Relaxed structures from a DFT study of these cases:
- pseudomorphic Al on bare ZrN(100)
- Al (Fm-3m)

They can include metastable forms and reference structures, such as a clean host or a free molecule. Learned potentials proposed many of the starting structures, and made any amorphous part.

Whole layers (AlN8Zr8), relaxed in r2SCAN+rVV10 with the first 4 atoms held:
17
Lattice="2.693 -1.7953 0 1.7953 2.693 0 0 0 38.1" pbc="T T F"
Zr 0 0 2
N 2.244 0.449 2
N 0 0 4.289
Zr 2.244 0.449 4.289
Zr 0 0 6.59
N 2.244 0.449 6.583
N 0 0 8.871
Zr 2.244 0.449 8.873
Zr 0 0 11.168
N 2.244 0.449 11.158
N 0 0 13.443
Zr 2.244 0.449 13.443
Zr 0 0 15.711
N 2.244 0.449 15.808
N 0 0 17.922
Zr 2.244 0.449 18.114
Al 0 0 19.937

Whole layers (AlN8Zr8), relaxed in r2SCAN+rVV10 with the first 4 atoms held:
17
Lattice="2.693 -1.7953 0 1.7953 2.693 0 0 0 38.1" pbc="T T F"
Zr 0 0 2
N 2.244 0.449 2
N 0 0 4.289
Zr 2.244 0.449 4.289
Zr 0 0 6.585
N 2.244 0.449 6.585
N 0 0 8.857
Zr 2.244 0.449 8.879
Zr 0 0 11.147
N 2.244 0.449 11.178
N 0 0 13.422
Zr 2.244 0.449 13.46
Zr 0 0 15.728
N 2.244 0.449 15.806
N 0 0 17.972
Zr 2.244 0.449 18.054
Al 2.244 0.449 21.151

Whole layers (AlN8Zr8), relaxed in r2SCAN+rVV10 with the first 4 atoms held:
17
Lattice="2.693 -1.7953 0 1.7953 2.693 0 0 0 38.1" pbc="T T F"
Zr 0 0 2
N 2.244 0.449 2
N 0 0 4.289
Zr 2.244 0.449 4.289
Zr 0 0 6.582
N 2.244 0.449 6.588
N 0 0 8.851
Zr 2.244 0.449 8.882
Zr 0 0 11.143
N 2.244 0.449 11.176
N 0 0 13.429
Zr 2.244 0.449 13.451
Zr 0 0 15.733
N 2.244 0.449 15.792
N 0 0 17.963
Zr 2.244 0.449 18.057
Al 1.347 -0.898 20.809

Whole layers (AlN8Zr8), relaxed in PBEsol with the first 4 atoms held:
17
Lattice="2.693 -1.7953 0 1.7953 2.693 0 0 0 38.1" pbc="T T F"
Zr 0 0 2
N 2.244 0.449 2
N 0 0 4.289
Zr 2.244 0.449 4.289
Zr 0 0 6.566
N 2.244 0.449 6.561
N 0 0 8.827
Zr 2.244 0.449 8.836
Zr 0 0 11.106
N 2.244 0.449 11.102
N 0 0 13.372
Zr 2.244 0.449 13.365
Zr 0 0 15.628
N 2.244 0.449 15.696
N 0 0 17.829
Zr 2.244 0.449 17.956
Al 0 0 19.835

Whole layers (AlN8Zr8), relaxed in rev-vdW-DF2 with the first 4 atoms held:
17
Lattice="2.693 -1.7953 0 1.7953 2.693 0 0 0 38.1" pbc="T T F"
Zr 0 0 2
N 2.244 0.449 2
N 0 0 4.289
Zr 2.244 0.449 4.289
Zr 0 0 6.589
N 2.244 0.449 6.585
N 0 0 8.869
Zr 2.244 0.449 8.877
Zr 0 0 11.167
N 2.244 0.449 11.164
Zr 2.244 0.449 13.446
N 0 0 13.451
Zr 0 0 15.725
N 2.244 0.449 15.8
N 0 0 17.944
Zr 2.244 0.449 18.084
Al 0 0 19.978

Whole layers (AlN8Zr8), relaxed in RPBE with the first 4 atoms held:
17
Lattice="2.693 -1.7953 0 1.7953 2.693 0 0 0 38.1" pbc="T T F"
Zr 0 0 2
N 2.244 0.449 2
N 0 0 4.289
Zr 2.244 0.449 4.289
Zr 0 0 6.623
N 2.244 0.449 6.617
N 0 0 8.93
Zr 2.244 0.449 8.937
Zr 0 0 11.256
N 2.244 0.449 11.253
N 0 0 13.565
Zr 2.244 0.449 13.564
Zr 0 0 15.866
N 2.244 0.449 15.952
N 0 0 18.109
Zr 2.244 0.449 18.279
Al 0 0 20.176

Whole layers (Al2N8Zr8), relaxed in r2SCAN+rVV10 with the first 4 atoms held:
18
Lattice="2.693 -1.7953 0 1.7953 2.693 0 0 0 38.1" pbc="T T F"
Zr 0 0 2
N 2.244 0.449 2
N 0 0 4.289
Zr 2.244 0.449 4.289
Zr 0 0 6.573
N 2.244 0.449 6.596
N 0 0 8.842
Zr 2.244 0.449 8.893
Zr 0 0 11.142
N 2.244 0.449 11.17
N 0 0 13.441
Zr 2.244 0.449 13.433
Zr 0 0 15.742
N 2.244 0.449 15.728
N 0 0 18.011
Zr 2.244 0.449 17.99
Al 0 0 19.98
Al 2.244 0.449 21.449

Whole layers (Al2N8Zr8), relaxed in r2SCAN+rVV10 with the first 4 atoms held:
18
Lattice="2.693 -1.7953 0 1.7953 2.693 0 0 0 38.1" pbc="T T F"
Zr 0 0 2
N 2.244 0.449 2
N 0 0 4.289
Zr 2.244 0.449 4.289
Zr 0 0 6.582
N 2.244 0.449 6.588
Zr 2.244 0.448 8.881
N 1.795 2.692 8.853
Zr 1.795 2.692 11.146
N 2.244 0.448 11.17
Zr 2.244 0.448 13.442
N 1.795 2.692 13.432
Zr 1.795 2.692 15.739
N 2.244 0.448 15.8
N 1.795 2.692 17.928
Zr 2.244 0.448 18.082
Al 3.141 1.794 20.713
Al 0.897 1.346 22.155

Whole layers (Al2N8Zr8), relaxed in PBEsol with the first 4 atoms held:
18
Lattice="2.693 -1.7953 0 1.7953 2.693 0 0 0 38.1" pbc="T T F"
Zr 0 0 2
N 2.244 0.449 2
N 0 0 4.289
Zr 2.244 0.449 4.289
Zr 0 0 6.556
N 2.244 0.449 6.569
N 0 0 8.808
Zr 2.244 0.449 8.848
Zr 0 0 11.088
N 2.244 0.449 11.11
N 0 0 13.366
Zr 2.244 0.449 13.361
Zr 0 0 15.647
N 2.244 0.449 15.637
N 0 0 17.905
Zr 2.244 0.449 17.866
Al 0 0 19.873
Al 2.244 0.449 21.375

Whole layers (Al2N8Zr8), relaxed in rev-vdW-DF2 with the first 4 atoms held:
18
Lattice="2.693 -1.7953 0 1.7953 2.693 0 0 0 38.1" pbc="T T F"
Zr 0 0 2
N 2.244 0.449 2
N 0 0 4.289
Zr 2.244 0.449 4.289
Zr 0 0 6.576
N 2.244 0.449 6.594
N 0 0 8.848
Zr 2.244 0.449 8.891
Zr 0 0 11.148
N 2.244 0.449 11.17
N 0 0 13.445
Zr 2.244 0.449 13.439
Zr 0 0 15.745
N 2.244 0.449 15.733
N 0 0 18.026
Zr 2.244 0.449 17.982
Al 0 0 20.007
Al 2.244 0.449 21.538

Whole layers (Al2N8Zr8), relaxed in RPBE with the first 4 atoms held:
18
Lattice="2.693 -1.7953 0 1.7953 2.693 0 0 0 38.1" pbc="T T F"
Zr 0 0 2
N 2.244 0.449 2
N 0 0 4.289
Zr 2.244 0.449 4.289
Zr 0 0 6.606
N 2.244 0.449 6.628
N 0 0 8.906
Zr 2.244 0.449 8.951
Zr 0 0 11.235
N 2.244 0.449 11.257
N 0 0 13.562
Zr 2.244 0.449 13.553
Zr 0 0 15.891
N 2.244 0.449 15.877
N 0 0 18.196
Zr 2.244 0.449 18.158
Al 0 0 20.209
Al 2.244 0.449 21.75

Whole layers (Al3N8Zr8), relaxed in r2SCAN+rVV10 with the first 4 atoms held:
19
Lattice="2.693 -1.7953 0 1.7953 2.693 0 0 0 38.1" pbc="T T F"
Zr 0 0 2
N 2.244 0.449 2
N 0 0 4.289
Zr 2.244 0.449 4.289
Zr 0 0 6.584
N 2.244 0.449 6.587
N 0 0 8.856
Zr 2.244 0.449 8.882
Zr 0 0 11.148
N 2.244 0.449 11.172
N 0 0 13.438
Zr 2.244 0.449 13.45
Zr 0 0 15.733
N 2.244 0.449 15.763
N 0 0 17.972
Zr 2.244 0.449 18.055
Al 0 0.001 19.944
Al 2.245 0.449 21.369
Al 0 0.001 22.93

Whole layers (Al3N8Zr8), relaxed in r2SCAN+rVV10 with the first 4 atoms held:
19
Lattice="2.693 -1.7953 0 1.7953 2.693 0 0 0 38.1" pbc="T T F"
Zr 0 0 2
N 2.244 0.449 2
N 0 0 4.289
Zr 2.244 0.449 4.289
Zr 0 0 6.585
N 2.244 0.449 6.584
N 0 0 8.86
Zr 2.244 0.449 8.875
Zr 0 0 11.152
N 2.244 0.449 11.168
N 0.001 0 13.433
Zr 2.245 0.448 13.446
Zr 0.001 -0.001 15.744
N 2.245 0.448 15.811
N 0.001 0 17.92
Zr 2.245 0.448 18.115
Al 1.347 -0.897 20.757
Al 0.898 1.347 22.306
Al 1.346 -0.897 23.86

Whole layers (Al3N8Zr8), relaxed in PBEsol with the first 4 atoms held:
19
Lattice="2.693 -1.7953 0 1.7953 2.693 0 0 0 38.1" pbc="T T F"
Zr 0 0 2
N 2.244 0.449 2
N 0 0 4.289
Zr 2.244 0.449 4.289
Zr 0 0 6.562
N 2.244 0.449 6.563
N 0 0 8.814
Zr 2.244 0.449 8.841
Zr 0 0 11.088
N 2.244 0.449 11.114
N 0 0 13.362
Zr 2.244 0.449 13.374
Zr 0 0 15.644
N 2.244 0.449 15.65
N 0 0 17.889
Zr 2.244 0.449 17.892
Al 1.795 2.692 19.842
Al 2.244 0.448 21.281
Al 1.795 2.692 22.873

Whole layers (Al3N8Zr8), relaxed in rev-vdW-DF2 with the first 4 atoms held:
19
Lattice="2.693 -1.7953 0 1.7953 2.693 0 0 0 38.1" pbc="T T F"
Zr 0 0 2
N 2.244 0.449 2
N 0 0 4.289
Zr 2.244 0.449 4.289
Zr 0 0 6.583
N 2.244 0.449 6.589
N 0 0 8.854
Zr 2.244 0.449 8.885
Zr 1.796 2.692 11.147
N 2.244 0.447 11.176
N 1.795 2.691 13.443
Zr 2.244 0.447 13.454
N 2.244 0.447 15.748
Zr 1.795 2.691 15.746
Zr 2.244 0.447 18.013
N 1.795 2.691 18.009
Al 1.795 2.691 19.975
Al 2.244 0.447 21.429
Al 1.795 2.691 23.074

Whole layers (Al3N8Zr8), relaxed in RPBE with the first 4 atoms held:
19
Lattice="2.693 -1.7953 0 1.7953 2.693 0 0 0 38.1" pbc="T T F"
Zr 0 0 2
N 2.244 0.449 2
N 0 0 4.289
Zr 2.244 0.449 4.289
Zr 0 0 6.614
N 2.244 0.449 6.623
N 0 0 8.912
Zr 2.244 0.449 8.947
Zr 0 0 11.234
N 2.244 0.449 11.265
N 0 0 13.557
Zr 2.244 0.449 13.569
Zr 0 0 15.889
N 2.244 0.449 15.9
N 0 0 18.164
Zr 2.244 0.449 18.205
Al 0 0 20.177
Al 2.244 0.449 21.683
Al 0 0 23.331
